Relaxed crystal structures

GaZr3N5 (P63/mmc), relaxed in r2SCAN:
{"group": "P6_3/mmc", "cell": {"a": 3.305, "c": 24.797}, "sites": [["Ga", "2c", "1/3", "2/3", 0.25], ["Zr", "2a", 0, 0, 0], ["Zr", "4f", "1/3", "2/3", 0.6154], ["N", "2d", "1/3", "2/3", 0.75], ["N", "4e", 0, 0, 0.143], ["N", "4f", "1/3", "2/3", 0.0475]]}

GaZr3N5 (Cmcm), relaxed in r2SCAN:
{"group": "Cmcm", "cell": {"a": 3.136, "b": 10.252, "c": 13.037}, "sites": [["Ga", "4a", 0, 0, 0], ["Zr", "8f", 0, 0.2683, 0.1093], ["Zr", "4c", 0, 0.5261, 0.25], ["N", "4c", 0, 0.1691, 0.25], ["N", "8f", 0, 0.3614, 0.552], ["N", "8f", 0, 0.0839, 0.6445]]}

Zr3N4 (Cmcm), no spin, relaxed in r2SCAN:
{"group": "Cmcm", "cell": {"a": 3.13, "b": 10.469, "c": 10.478}, "sites": [["Zr", "4c", 0, 0.1147, 0.25], ["Zr", "8f", 0, 0.3682, 0.0731], ["N", "4a", 0, 0, 0], ["N", "4c", 0, 0.4753, 0.25], ["N", "8f", 0, 0.2701, 0.6214]]}

GaZr3N5 (Cmc21), relaxed in r2SCAN:
{"group": "Cmc2_1", "cell": {"a": 3.195, "b": 10.588, "c": 26.545}, "sites": [["Ga", "4a", 0, 0.5311, 0.2107], ["Ga", "4a", 0, 0.2188, 0.2489], ["Zr", "4a", 0, 0.2844, 0.0138], ["Zr", "4a", 0, 0.5471, 0.0781], ["Zr", "4a", 0, 0.8127, 0.135], ["Zr", "4a", 0, 0.9359, 0.3222], ["Zr", "4a", 0, 0.1985, 0.3831], ["Zr", "4a", 0, 0.4636, 0.4405], ["N", "4a", 0, 0.6503, 0.0063], ["N", "4a", 0, 0.9107, 0.0584], ["N", "4a", 0, 0.1871, 0.0976], ["N", "4a", 0, 0.4403, 0.1501], ["N", "4a", 0, 0.7218, 0.2086], ["N", "4a", 0, 0.0255, 0.2521], ["N", "4a", 0, 0.3066, 0.3114], ["N", "4a", 0, 0.5614, 0.3613], ["N", "4a", 0, 0.8328, 0.4062], ["N", "4a", 0, 0.097, 0.4566]]}

GaZr3N5 (C2/m), relaxed in r2SCAN:
{"group": "C2/m", "cell": {"a": 16.804, "b": 3.248, "c": 8.8, "beta": 102.41}, "sites": [["Ga", "4i", 0.1823, 0, 0.9627], ["Zr", "2b", 0, 0.5, 0], ["Zr", "2d", 0, 0.5, 0.5], ["Zr", "4i", 0.1089, 0, 0.2882], ["Zr", "4i", 0.3019, 0, 0.3756], ["N", "4i", 0.0878, 0, 0.0411], ["N", "4i", 0.2897, 0, 0.1311], ["N", "4i", 0.5268, 0, 0.2653], ["N", "4i", 0.7113, 0, 0.3633], ["N", "4i", 0.9019, 0, 0.4532]]}

GaZr3N5 (Cm), relaxed in r2SCAN:
{"group": "Cm", "cell": {"a": 10.495, "b": 3.145, "c": 53.182, "beta": 91.72}, "sites": [["Ga", "2a", 0.906, 0, 0.1005], ["Ga", "2a", 0.6334, 0, 0.1236], ["Ga", "2a", 0.3672, 0, 0.151], ["Ga", "2a", 0.0982, 0, 0.176], ["Ga", "2a", 0.8301, 0, 0.2018], ["Ga", "2a", 0.5617, 0, 0.2278], ["Ga", "2a", 0.2932, 0, 0.253], ["Ga", "2a", 0.0288, 0, 0.2793], ["Zr", "2a", 0.6399, 0, 0.0011], ["Zr", "2a", 0.9034, 0, 0.0346], ["Zr", "2a", 0.1697, 0, 0.0631], ["Zr", "2a", 0.3104, 0, 0.3157], ["Zr", "2a", 0.0559, 0, 0.3469], ["Zr", "2a", 0.7966, 0, 0.3763], ["Zr", "2a", 0.5487, 0, 0.411], ["Zr", "2a", 0.8083, 0, 0.4458], ["Zr", "2a", 0.0765, 0, 0.4743], ["Zr", "2a", 0.3348, 0, 0.5094], ["Zr", "2a", 0.0853, 0, 0.544], ["Zr", "2a", 0.8257, 0, 0.5726], ["Zr", "2a", 0.5783, 0, 0.6077], ["Zr", "2a", 0.8383, 0, 0.6422], ["Zr", "2a", 0.1066, 0, 0.6709], ["Zr", "2a", 0.3648, 0, 0.7059], ["Zr", "2a", 0.1155, 0, 0.7405], ["Zr", "2a", 0.856, 0, 0.7691], ["Zr", "2a", 0.6084, 0, 0.8042], ["Zr", "2a", 0.8682, 0, 0.8388], ["Zr", "2a", 0.1363, 0, 0.8674], ["Zr", "2a", 0.3943, 0, 0.9025], ["Zr", "2a", 0.1441, 0, 0.937], ["Zr", "2a", 0.885, 0, 0.9654], ["N", "2a", -0.0001, 0, 0.0002], ["N", "2a", 0.2616, 0, 0.0263], ["N", "2a", 0.54, 0, 0.0481], ["N", "2a", 0.8017, 0, 0.0727], ["N", "2a", 0.0843, 0, 0.1036], ["N", "2a", 0.8163, 0, 0.1309], ["N", "2a", 0.5501, 0, 0.1559], ["N", "2a", 0.281, 0, 0.182], ["N", "2a", 0.013, 0, 0.2077], ["N", "2a", 0.7448, 0, 0.2331], ["N", "2a", 0.4759, 0, 0.2596], ["N", "2a", 0.2078, 0, 0.2837], ["N", "2a", 0.9458, 0, 0.3118], ["N", "2a", 0.6926, 0, 0.3377], ["N", "2a", 0.4263, 0, 0.3614], ["N", "2a", 0.1604, 0, 0.3855], ["N", "2a", 0.91, 0, 0.4107], ["N", "2a", 0.1689, 0, 0.4362], ["N", "2a", 0.443, 0, 0.4596], ["N", "2a", 0.7156, 0, 0.4838], ["N", "2a", 0.9733, 0, 0.509], ["N", "2a", 0.7219, 0, 0.5345], ["N", "2a", 0.4546, 0, 0.5578], ["N", "2a", 0.1895, 0, 0.5821], ["N", "2a", 0.9397, 0, 0.6073], ["N", "2a", 0.1988, 0, 0.6328], ["N", "2a", 0.473, 0, 0.6562], ["N", "2a", 0.7457, 0, 0.6804], ["N", "2a", 0.0034, 0, 0.7056], ["N", "2a", 0.7522, 0, 0.7311], ["N", "2a", 0.4852, 0, 0.7546], ["N", "2a", 0.2197, 0, 0.7787], ["N", "2a", 0.9697, 0, 0.8039], ["N", "2a", 0.2286, 0, 0.8294], ["N", "2a", 0.5027, 0, 0.8529], ["N", "2a", 0.7756, 0, 0.8771], ["N", "2a", 0.0333, 0, 0.9022], ["N", "2a", 0.7815, 0, 0.9277], ["N", "2a", 0.5139, 0, 0.9509], ["N", "2a", 0.2492, 0, 0.9756]]}

GaZr3N5 (Pbam), relaxed in r2SCAN:
{"group": "Pbam", "cell": {"a": 10.388, "b": 13.775, "c": 3.285}, "sites": [["Zr", "2a", 0, 0, 0], ["Zr", "2d", 0, 0.5, 0.5], ["Zr", "4g", -0.0079, 0.2841, 0], ["Zr", "4h", 0.2288, 0.1192, 0.5], ["Ga", "4h", 0.2716, 0.3626, 0.5], ["N", "4h", 0.8651, 0.0254, 0.5], ["N", "4g", 0.3795, 0.0673, 0], ["N", "4h", 0.5956, 0.1441, 0.5], ["N", "4g", 0.0996, 0.147, 0], ["N", "4h", 0.8586, 0.2541, 0.5]]}

GaZr3N5 (C2/m), relaxed in r2SCAN:
{"group": "C2/m", "cell": {"a": 10.591, "b": 3.197, "c": 27.084, "beta": 101.43}, "sites": [["Ga", "4i", 0.1466, 0, 0.9816], ["Ga", "4i", 0.1664, 0, 0.5195], ["Zr", "4i", 0.8012, 0, 0.7851], ["Zr", "4i", 0.0966, 0, 0.8484], ["Zr", "4i", 0.3917, 0, 0.9058], ["Zr", "4i", 0.4847, 0, 0.5929], ["Zr", "4i", 0.2521, 0, 0.6533], ["Zr", "4i", 0.0158, 0, 0.7108], ["N", "4i", 0.1632, 0, 0.7759], ["N", "4i", 0.4507, 0, 0.8281], ["N", "4i", 0.7471, 0, 0.8666], ["N", "4i", 0.0266, 0, 0.9198], ["N", "4i", 0.3364, 0, 0.9777], ["N", "4i", 0.3591, 0, 0.5214], ["N", "4i", 0.1072, 0, 0.5808], ["N", "4i", 0.8776, 0, 0.6306], ["N", "4i", 0.6281, 0, 0.675], ["N", "4i", 0.3908, 0, 0.7259]]}

GaZr3N5 (C2/m), relaxed in r2SCAN:
{"group": "C2/m", "cell": {"a": 10.702, "b": 3.238, "c": 13.674, "beta": 99.31}, "sites": [["Ga", "4i", 0.1498, 0, 0.4622], ["Zr", "4i", 0.1144, 0, 0.1997], ["Zr", "4i", 0.1746, 0, 0.907], ["Zr", "4i", 0.4028, 0, 0.3197], ["N", "4i", 0.033, 0, 0.3427], ["N", "4i", 0.1929, 0, 0.065], ["N", "4i", 0.2409, 0, 0.7544], ["N", "4i", 0.3385, 0, 0.4586], ["N", "4i", 0.4698, 0, 0.1584]]}
